Relaxed structures from a DFT study of Al on Ti's site in TiN (Fm-3m)

They can include metastable forms and reference structures, such as a clean host or a free molecule. Learned potentials proposed many of the starting structures, and made any amorphous part.

A periodic cell (AlN64Ti63), relaxed in PBEsol:
128
Lattice="0 8.4076 8.4076 8.4076 0 8.4076 8.4076 8.4076 0" pbc="T T T"
N 8.405 8.409 2.033
N 2.103 2.106 2.104
N 4.202 4.205 2.101
N 6.301 6.304 2.104
Ti 8.404 6.298 2.11
Ti 6.296 8.408 2.111
Ti 10.515 8.408 2.112
N 4.202 2.103 4.203
Ti 6.306 2.099 4.207
N 2.099 4.205 4.203
Ti 4.2 4.205 4.204
N 6.304 4.205 4.203
Ti 8.407 4.205 4.204
N 4.202 6.307 4.203
Ti 6.306 6.311 4.199
N 8.405 6.313 4.203
Ti 10.504 6.311 4.199
N 6.31 8.409 4.203
Ti 8.408 8.41 4.209
N 10.501 8.409 4.203
Ti 12.607 8.41 4.203
Ti 6.306 10.507 4.199
N 8.405 10.505 4.203
Ti 10.504 10.507 4.199
Ti 6.296 0.001 6.295
N 6.301 2.106 6.302
Ti 8.404 2.113 6.297
N 4.202 4.205 6.305
Ti 6.309 4.202 6.309
N 8.405 4.205 6.312
Ti 10.502 4.202 6.309
N 2.102 6.304 6.302
Ti 4.2 6.312 6.311
N 6.301 6.304 6.302
Ti 8.404 6.302 6.301
N 10.511 6.304 6.302
Ti 12.615 6.312 6.311
N 4.201 8.409 6.312
Ti 6.299 8.408 6.298
N 8.406 8.409 6.309
Ti 10.511 8.409 6.297
N 12.609 8.409 6.311
Ti 4.2 10.506 6.311
N 6.301 10.514 6.302
Ti 8.403 10.517 6.301
N 10.51 10.514 6.302
Ti 12.615 10.506 6.311
Ti 6.309 12.617 6.308
N 8.405 12.613 6.311
Ti 10.502 12.617 6.308
Al 8.406 0.001 8.407
N 8.406 2.035 8.407
Ti 6.294 2.112 8.407
Ti 10.517 2.113 8.407
N 6.31 4.205 8.407
Ti 8.408 4.21 8.407
N 10.501 4.205 8.407
Ti 12.607 4.205 8.407
Ti 2.11 6.298 8.407
N 4.201 6.313 8.407
Ti 6.296 6.302 8.407
N 8.406 6.311 8.407
Ti 10.515 6.301 8.408
N 12.61 6.313 8.407
Ti 14.701 6.299 8.407
N 2.032 8.409 8.407
Ti 4.205 8.41 8.407
N 6.307 8.409 8.407
Ti 8.407 8.41 8.407
N 10.504 8.409 8.407
Ti 12.603 8.41 8.407
N 14.779 8.409 8.407
N 4.201 10.505 8.407
Ti 6.296 10.517 8.408
N 8.405 10.507 8.407
Ti 10.514 10.518 8.407
N 12.61 10.505 8.407
N 6.31 12.614 8.407
Ti 8.407 12.607 8.407
N 10.501 12.613 8.407
Ti 12.607 12.612 8.407
N 8.405 14.783 8.407
Ti 8.404 2.113 10.517
Ti 6.309 4.202 10.506
N 8.405 4.205 10.503
Ti 10.502 4.203 10.506
Ti 4.2 6.312 10.503
N 6.301 6.304 10.512
Ti 8.404 6.302 10.514
N 10.51 6.304 10.512
Ti 12.615 6.312 10.503
N 4.201 8.409 10.503
Ti 6.299 8.408 10.516
N 8.406 8.409 10.505
Ti 10.512 8.409 10.517
N 12.61 8.409 10.503
Ti 4.2 10.506 10.503
N 6.3 10.514 10.512
Ti 8.403 10.517 10.514
N 10.51 10.514 10.512
Ti 12.615 10.506 10.503
N 14.708 10.514 10.512
Ti 6.309 12.617 10.506
N 8.405 12.613 10.503
Ti 10.501 12.618 10.506
N 12.609 12.613 10.509
N 10.51 14.712 10.512
Ti 8.407 4.205 12.611
Ti 6.306 6.311 12.615
N 8.406 6.314 12.611
Ti 10.505 6.311 12.614
N 6.31 8.409 12.612
Ti 8.408 8.41 12.606
N 10.501 8.409 12.612
Ti 12.607 8.41 12.611
N 8.405 10.505 12.612
Ti 10.505 10.507 12.614
N 12.609 10.511 12.611
N 10.507 12.613 12.611
Ti 12.607 12.612 12.611
N 14.711 12.613 12.611
N 12.609 14.715 12.611
Ti 10.515 8.409 14.702
N 10.51 10.514 14.71
N 12.609 12.613 14.713
N 14.708 14.712 14.71
Ti 16.811 14.705 14.704
N 8.406 8.409 14.781
